Relaxed structures from a DFT study of the reaction MoO2Cl2 → MoO2Cl* + Cl* (dissociative adsorption) on bare Au(111)

They can include metastable forms and reference structures, such as a clean host or a free molecule. Learned potentials proposed many of the starting structures, and made any amorphous part.

A slab (Au64Cl2MoO2), relaxed in r2SCAN+rVV10 with the first 32 atoms held:
69
Lattice="11.5975 0 0 -5.7987 10.0437 0 0 0 25" pbc="T T F"
Au 0 1.674 6
Au 2.899 1.674 6
Au 5.799 1.674 6
Au 8.698 1.674 6
Au -1.45 4.185 6
Au 1.45 4.185 6
Au 4.349 4.185 6
Au 7.248 4.185 6
Au -2.899 6.696 6
Au 0 6.696 6
Au 2.899 6.696 6
Au 5.799 6.696 6
Au -4.349 9.207 6
Au -1.45 9.207 6
Au 1.45 9.207 6
Au 4.349 9.207 6
Au 1.45 0.837 8.367
Au 4.349 0.837 8.367
Au 7.248 0.837 8.367
Au 10.148 0.837 8.367
Au 0 3.348 8.367
Au 2.899 3.348 8.367
Au 5.799 3.348 8.367
Au 8.698 3.348 8.367
Au -1.45 5.859 8.367
Au 1.45 5.859 8.367
Au 4.349 5.859 8.367
Au 7.248 5.859 8.367
Au -2.899 8.37 8.367
Au 0 8.37 8.367
Au 2.899 8.37 8.367
Au 5.799 8.37 8.367
Au 2.887 0.004 10.717
Au 5.789 0.003 10.723
Au 8.69 0 10.713
Au 11.589 0.004 10.719
Au 1.439 2.517 10.716
Au 4.339 2.512 10.723
Au 7.237 2.513 10.719
Au 10.141 2.517 10.715
Au -0.007 5.027 10.717
Au 2.886 5.028 10.716
Au 5.786 5.029 10.713
Au 8.692 5.028 10.713
Au -1.458 7.535 10.715
Au 1.439 7.535 10.714
Au 4.339 7.537 10.718
Au 7.241 7.538 10.717
Au -0.014 1.681 13.115
Au 2.871 1.679 13.108
Au 5.778 1.676 13.095
Au 8.696 1.671 13.087
Au -1.458 4.199 13.105
Au 1.429 4.193 13.119
Au 4.32 4.2 13.097
Au 7.237 4.197 13.089
Au -2.916 6.701 13.114
Au -0.013 6.706 13.112
Au 2.884 6.703 13.116
Au 5.784 6.71 13.106
Au -4.366 9.212 13.117
Au -1.473 9.204 13.103
Au 1.441 9.202 13.105
Au 4.336 9.213 13.115
O 5.936 1.72 15.686
Cl 8.818 3.054 16.343
Cl 5.507 4.863 16.347
Mo 6.594 2.918 16.686
O 6.335 2.441 18.268

A slab (Au64Cl2MoO2), relaxed in r2SCAN+rVV10 with the first 32 atoms held:
69
Lattice="11.5975 0 0 -5.7987 10.0437 0 0 0 25" pbc="T T F"
Au 0 1.674 6
Au 2.899 1.674 6
Au 5.799 1.674 6
Au 8.698 1.674 6
Au -1.45 4.185 6
Au 1.45 4.185 6
Au 4.349 4.185 6
Au 7.248 4.185 6
Au -2.899 6.696 6
Au 0 6.696 6
Au 2.899 6.696 6
Au 5.799 6.696 6
Au -4.349 9.207 6
Au -1.45 9.207 6
Au 1.45 9.207 6
Au 4.349 9.207 6
Au 1.45 0.837 8.367
Au 4.349 0.837 8.367
Au 7.248 0.837 8.367
Au 10.148 0.837 8.367
Au 0 3.348 8.367
Au 2.899 3.348 8.367
Au 5.799 3.348 8.367
Au 8.698 3.348 8.367
Au -1.45 5.859 8.367
Au 1.45 5.859 8.367
Au 4.349 5.859 8.367
Au 7.248 5.859 8.367
Au -2.899 8.37 8.367
Au 0 8.37 8.367
Au 2.899 8.37 8.367
Au 5.799 8.37 8.367
Au 2.89 0.005 10.72
Au 5.787 0.003 10.716
Au 8.689 0 10.717
Au 11.59 0.003 10.717
Au 1.444 2.516 10.716
Au 4.336 2.516 10.716
Au 7.236 2.515 10.721
Au 10.142 2.514 10.718
Au -0.004 5.03 10.713
Au 2.889 5.029 10.716
Au 5.785 5.029 10.717
Au 8.687 5.03 10.72
Au -1.458 7.54 10.716
Au 1.442 7.536 10.715
Au 4.338 7.538 10.715
Au 7.237 7.541 10.716
Au -0.002 1.678 13.105
Au 2.885 1.681 13.118
Au 5.772 1.675 13.101
Au 8.687 1.672 13.083
Au -1.456 4.198 13.085
Au 1.44 4.193 13.109
Au 4.326 4.193 13.107
Au 7.224 4.204 13.089
Au -2.912 6.716 13.106
Au -0.011 6.706 13.11
Au 2.886 6.705 13.116
Au 5.781 6.712 13.108
Au -4.362 9.216 13.117
Au -1.464 9.213 13.118
Au 1.432 9.207 13.104
Au 4.34 9.211 13.109
O 8.629 1.708 15.825
O 7.201 4.022 15.848
Cl -1.209 4.392 16.338
Mo 8.485 3.21 16.583
Cl 8.031 2.907 18.761

A slab (Au64Cl2MoO2), relaxed in r2SCAN+rVV10 with the first 32 atoms held:
69
Lattice="11.5975 0 0 -5.7987 10.0437 0 0 0 25" pbc="T T F"
Au 0 1.674 6
Au 2.899 1.674 6
Au 5.799 1.674 6
Au 8.698 1.674 6
Au -1.45 4.185 6
Au 1.45 4.185 6
Au 4.349 4.185 6
Au 7.248 4.185 6
Au -2.899 6.696 6
Au 0 6.696 6
Au 2.899 6.696 6
Au 5.799 6.696 6
Au -4.349 9.207 6
Au -1.45 9.207 6
Au 1.45 9.207 6
Au 4.349 9.207 6
Au 1.45 0.837 8.367
Au 4.349 0.837 8.367
Au 7.248 0.837 8.367
Au 10.148 0.837 8.367
Au 0 3.348 8.367
Au 2.899 3.348 8.367
Au 5.799 3.348 8.367
Au 8.698 3.348 8.367
Au -1.45 5.859 8.367
Au 1.45 5.859 8.367
Au 4.349 5.859 8.367
Au 7.248 5.859 8.367
Au -2.899 8.37 8.367
Au 0 8.37 8.367
Au 2.899 8.37 8.367
Au 5.799 8.37 8.367
Au 2.888 0.009 10.716
Au 5.791 0.009 10.715
Au 8.691 0.005 10.715
Au 11.586 0.006 10.716
Au 1.441 2.514 10.716
Au 4.339 2.517 10.72
Au 7.238 2.515 10.716
Au 10.139 2.51 10.713
Au -0.006 5.026 10.718
Au 2.892 5.027 10.717
Au 5.786 5.027 10.716
Au 8.685 5.027 10.718
Au -1.459 7.541 10.723
Au 1.444 7.541 10.717
Au 4.34 7.54 10.715
Au 7.234 7.542 10.717
Au -0.012 1.68 13.112
Au 2.886 1.683 13.117
Au 5.785 1.684 13.115
Au 8.683 1.679 13.109
Au -1.464 4.185 13.085
Au 1.445 4.186 13.108
Au 4.335 4.192 13.116
Au 7.225 4.187 13.105
Au -2.927 6.708 13.087
Au -0.002 6.707 13.086
Au 2.894 6.703 13.108
Au 5.777 6.704 13.109
Au -4.367 9.223 13.108
Au -1.463 9.229 13.101
Au 1.44 9.222 13.105
Au 4.336 9.215 13.113
O -0.085 6.679 15.833
O -2.803 6.77 15.841
Cl -1.54 3.823 16.354
Mo -1.464 6.063 16.586
Cl -1.439 6.626 18.76

A slab (Au64Cl2MoO2), relaxed in r2SCAN+rVV10 with the first 32 atoms held:
69
Lattice="11.5975 0 0 -5.7987 10.0437 0 0 0 25" pbc="T T F"
Au 0 1.674 6
Au 2.899 1.674 6
Au 5.799 1.674 6
Au 8.698 1.674 6
Au -1.45 4.185 6
Au 1.45 4.185 6
Au 4.349 4.185 6
Au 7.248 4.185 6
Au -2.899 6.696 6
Au 0 6.696 6
Au 2.899 6.696 6
Au 5.799 6.696 6
Au -4.349 9.207 6
Au -1.45 9.207 6
Au 1.45 9.207 6
Au 4.349 9.207 6
Au 1.45 0.837 8.367
Au 4.349 0.837 8.367
Au 7.248 0.837 8.367
Au 10.148 0.837 8.367
Au 0 3.348 8.367
Au 2.899 3.348 8.367
Au 5.799 3.348 8.367
Au 8.698 3.348 8.367
Au -1.45 5.859 8.367
Au 1.45 5.859 8.367
Au 4.349 5.859 8.367
Au 7.248 5.859 8.367
Au -2.899 8.37 8.367
Au 0 8.37 8.367
Au 2.899 8.37 8.367
Au 5.799 8.37 8.367
Au 2.888 0.009 10.716
Au 5.79 0.007 10.715
Au 8.69 0.005 10.713
Au 11.587 0.006 10.714
Au 1.441 2.516 10.717
Au 4.339 2.517 10.719
Au 7.237 2.514 10.714
Au 10.138 2.513 10.714
Au -0.006 5.026 10.714
Au 2.891 5.028 10.718
Au 5.785 5.028 10.715
Au 8.686 5.029 10.722
Au -1.462 7.54 10.723
Au 1.444 7.541 10.715
Au 4.339 7.54 10.714
Au 7.237 7.54 10.722
Au -0.011 1.681 13.111
Au 2.885 1.685 13.116
Au 5.782 1.681 13.116
Au 8.681 1.679 13.104
Au -1.458 4.189 13.087
Au 1.444 4.189 13.112
Au 4.332 4.193 13.116
Au 7.223 4.184 13.098
Au -2.926 6.711 13.099
Au -0.006 6.703 13.086
Au 2.891 6.705 13.111
Au 5.774 6.704 13.106
Au -4.368 9.226 13.106
Au -1.462 9.228 13.101
Au 1.439 9.219 13.107
Au 4.336 9.219 13.107
O -2.802 6.626 15.715
Cl -1.576 3.685 16.332
Cl 0.369 6.894 16.328
Mo -1.625 5.909 16.698
O -2.068 6.18 18.289

A slab (Au64Cl2MoO2), relaxed in r2SCAN+rVV10 with the first 32 atoms held:
69
Lattice="11.5975 0 0 -5.7987 10.0437 0 0 0 25" pbc="T T F"
Au 0 1.674 6
Au 2.899 1.674 6
Au 5.799 1.674 6
Au 8.698 1.674 6
Au -1.45 4.185 6
Au 1.45 4.185 6
Au 4.349 4.185 6
Au 7.248 4.185 6
Au -2.899 6.696 6
Au 0 6.696 6
Au 2.899 6.696 6
Au 5.799 6.696 6
Au -4.349 9.207 6
Au -1.45 9.207 6
Au 1.45 9.207 6
Au 4.349 9.207 6
Au 1.45 0.837 8.367
Au 4.349 0.837 8.367
Au 7.248 0.837 8.367
Au 10.148 0.837 8.367
Au 0 3.348 8.367
Au 2.899 3.348 8.367
Au 5.799 3.348 8.367
Au 8.698 3.348 8.367
Au -1.45 5.859 8.367
Au 1.45 5.859 8.367
Au 4.349 5.859 8.367
Au 7.248 5.859 8.367
Au -2.899 8.37 8.367
Au 0 8.37 8.367
Au 2.899 8.37 8.367
Au 5.799 8.37 8.367
Au -0.001 0.013 10.725
Au 5.795 0.015 10.723
Au -1.441 2.529 10.747
Au 1.439 2.523 10.743
Au 4.356 2.53 10.715
Au 7.242 2.521 10.706
Au -0.01 5.02 10.742
Au 2.909 5.021 10.733
Au 5.794 5.039 10.696
Au 8.682 5.016 10.742
Au -1.461 7.538 10.705
Au 1.453 7.536 10.703
Au 4.358 7.535 10.712
Au 7.237 7.527 10.714
Au -2.903 10.04 10.704
Au 2.899 10.042 10.708
Au 0.008 1.514 13.09
Au 2.931 1.656 13.056
Au 5.79 1.651 13.147
Au 8.674 1.653 13.056
Au 7.209 4.195 13.136
Au -1.605 4.288 13.106
Au 1.599 4.291 13.068
Au 5.79 6.729 13.149
Au -2.913 6.772 13.128
Au -0.002 6.755 13.059
Au 2.913 6.771 13.115
Au -4.322 9.177 13.122
Au -1.442 9.222 13.13
Au 1.439 9.224 13.117
Au 4.321 9.183 13.124
Au 4.399 4.206 13.163
Cl 0.025 3.389 14.943
Mo 6.037 3.997 15.546
O 6.719 2.557 16.092
O 6.875 5.284 16.233
Cl 3.892 4.089 16.311

A slab (Au64Cl2MoO2), relaxed in r2SCAN+rVV10 with the first 32 atoms held:
69
Lattice="11.5975 0 0 -5.7987 10.0437 0 0 0 25" pbc="T T F"
Au 0 1.674 6
Au 2.899 1.674 6
Au 5.799 1.674 6
Au 8.698 1.674 6
Au -1.45 4.185 6
Au 1.45 4.185 6
Au 4.349 4.185 6
Au 7.248 4.185 6
Au -2.899 6.696 6
Au 0 6.696 6
Au 2.899 6.696 6
Au 5.799 6.696 6
Au -4.349 9.207 6
Au -1.45 9.207 6
Au 1.45 9.207 6
Au 4.349 9.207 6
Au 1.45 0.837 8.367
Au 4.349 0.837 8.367
Au 7.248 0.837 8.367
Au 10.148 0.837 8.367
Au 0 3.348 8.367
Au 2.899 3.348 8.367
Au 5.799 3.348 8.367
Au 8.698 3.348 8.367
Au -1.45 5.859 8.367
Au 1.45 5.859 8.367
Au 4.349 5.859 8.367
Au 7.248 5.859 8.367
Au -2.899 8.37 8.367
Au 0 8.37 8.367
Au 2.899 8.37 8.367
Au 5.799 8.37 8.367
Au -0.001 0.013 10.725
Au 5.796 0.015 10.724
Au -1.442 2.529 10.748
Au 1.439 2.524 10.743
Au 4.355 2.529 10.714
Au 7.242 2.521 10.706
Au -0.011 5.02 10.741
Au 2.908 5.021 10.733
Au 5.795 5.04 10.697
Au 8.68 5.016 10.743
Au -1.461 7.538 10.704
Au 1.453 7.536 10.703
Au 4.357 7.534 10.712
Au 7.237 7.528 10.714
Au -2.903 10.039 10.704
Au 2.9 10.042 10.709
Au 0.008 1.515 13.09
Au 2.93 1.655 13.055
Au 5.789 1.653 13.147
Au 8.674 1.654 13.057
Au 7.206 4.195 13.141
Au -1.608 4.288 13.108
Au 1.596 4.291 13.067
Au 5.79 6.729 13.147
Au -2.914 6.772 13.127
Au -0.003 6.755 13.058
Au 2.913 6.769 13.119
Au -4.323 9.177 13.122
Au -1.441 9.222 13.129
Au 1.44 9.223 13.116
Au 4.321 9.183 13.124
Au 4.395 4.209 13.163
Cl 0.025 3.387 14.944
Mo 6.02 3.923 15.544
O 6.725 2.486 16.07
O 6.839 5.214 16.244
Cl 3.877 3.972 16.315

A slab (Au64Cl2MoO2), relaxed in r2SCAN+rVV10 with the first 32 atoms held:
69
Lattice="11.5975 0 0 -5.7987 10.0437 0 0 0 25" pbc="T T F"
Au 0 1.674 6
Au 2.899 1.674 6
Au 5.799 1.674 6
Au 8.698 1.674 6
Au -1.45 4.185 6
Au 1.45 4.185 6
Au 4.349 4.185 6
Au 7.248 4.185 6
Au -2.899 6.696 6
Au 0 6.696 6
Au 2.899 6.696 6
Au 5.799 6.696 6
Au -4.349 9.207 6
Au -1.45 9.207 6
Au 1.45 9.207 6
Au 4.349 9.207 6
Au 1.45 0.837 8.367
Au 4.349 0.837 8.367
Au 7.248 0.837 8.367
Au 10.148 0.837 8.367
Au 0 3.348 8.367
Au 2.899 3.348 8.367
Au 5.799 3.348 8.367
Au 8.698 3.348 8.367
Au -1.45 5.859 8.367
Au 1.45 5.859 8.367
Au 4.349 5.859 8.367
Au 7.248 5.859 8.367
Au -2.899 8.37 8.367
Au 0 8.37 8.367
Au 2.899 8.37 8.367
Au 5.799 8.37 8.367
Au 2.892 0.017 10.728
Au 5.795 0.001 10.705
Au 8.694 0.014 10.727
Au 11.589 0.001 10.712
Au 1.442 2.516 10.698
Au 4.331 2.524 10.71
Au 7.257 2.527 10.746
Au 0.009 5.015 10.74
Au 2.896 5.035 10.703
Au 5.784 5.02 10.74
Au 8.69 5.015 10.743
Au -1.451 7.532 10.7
Au 1.451 7.533 10.706
Au 4.337 7.535 10.708
Au 7.236 7.539 10.704
Au 10.139 2.524 10.757
Au 8.692 1.51 13.094
Au 0.019 1.644 13.087
Au 2.882 1.662 13.149
Au 5.754 1.656 13.052
Au 1.476 4.214 13.141
Au -1.323 4.289 13.092
Au 7.076 4.289 13.101
Au 2.887 6.725 13.121
Au -2.917 6.75 13.059
Au 0.007 6.759 13.117
Au 5.758 6.755 13.125
Au -4.354 9.21 13.127
Au -1.467 9.21 13.103
Au 1.408 9.181 13.12
Au 4.365 9.172 13.13
Au 4.291 4.184 13.166
Cl 8.669 3.373 14.947
Mo 2.335 3.246 15.522
O 3.201 4.564 16.111
O 0.782 3.292 16.168
Cl 3.336 1.358 16.316

A slab (Au64Cl2MoO2), relaxed in r2SCAN+rVV10 with the first 32 atoms held:
69
Lattice="11.5975 0 0 -5.7987 10.0437 0 0 0 25" pbc="T T F"
Au 0 1.674 6
Au 2.899 1.674 6
Au 5.799 1.674 6
Au 8.698 1.674 6
Au -1.45 4.185 6
Au 1.45 4.185 6
Au 4.349 4.185 6
Au 7.248 4.185 6
Au -2.899 6.696 6
Au 0 6.696 6
Au 2.899 6.696 6
Au 5.799 6.696 6
Au -4.349 9.207 6
Au -1.45 9.207 6
Au 1.45 9.207 6
Au 4.349 9.207 6
Au 1.45 0.837 8.367
Au 4.349 0.837 8.367
Au 7.248 0.837 8.367
Au 10.148 0.837 8.367
Au 0 3.348 8.367
Au 2.899 3.348 8.367
Au 5.799 3.348 8.367
Au 8.698 3.348 8.367
Au -1.45 5.859 8.367
Au 1.45 5.859 8.367
Au 4.349 5.859 8.367
Au 7.248 5.859 8.367
Au -2.899 8.37 8.367
Au 0 8.37 8.367
Au 2.899 8.37 8.367
Au 5.799 8.37 8.367
Au 2.888 0.006 10.709
Au 5.797 0.021 10.721
Au 11.585 -0.001 10.705
Au -1.453 2.521 10.725
Au 1.444 2.508 10.712
Au 4.34 2.512 10.709
Au 7.243 2.51 10.708
Au -0.016 5.031 10.738
Au 2.916 5.017 10.726
Au 5.791 5.028 10.707
Au -4.346 7.534 10.727
Au -1.454 7.521 10.741
Au 1.435 7.528 10.718
Au 4.342 7.545 10.7
Au 2.899 10.042 10.702
Au 8.693 5.027 10.769
Au 0.019 1.631 13.123
Au 8.666 1.623 13.112
Au 2.886 1.674 13.133
Au -1.447 4.004 13.093
Au 1.472 4.165 13.061
Au 7.216 4.178 13.076
Au 2.936 6.702 13.109
Au 5.728 6.719 13.109
Au -3.069 6.806 13.102
Au 0.14 6.781 13.088
Au -1.47 9.242 13.059
Au 1.47 9.243 13.106
Au 4.338 9.215 13.131
Au -4.393 9.262 13.129
Au 5.77 1.657 13.155
Au 4.34 4.188 13.166
Cl -1.483 5.866 14.937
Mo 5.699 3.179 15.476
O 7.021 4.176 15.828
O 4.307 3.888 16.108
Cl 5.993 1.189 16.514
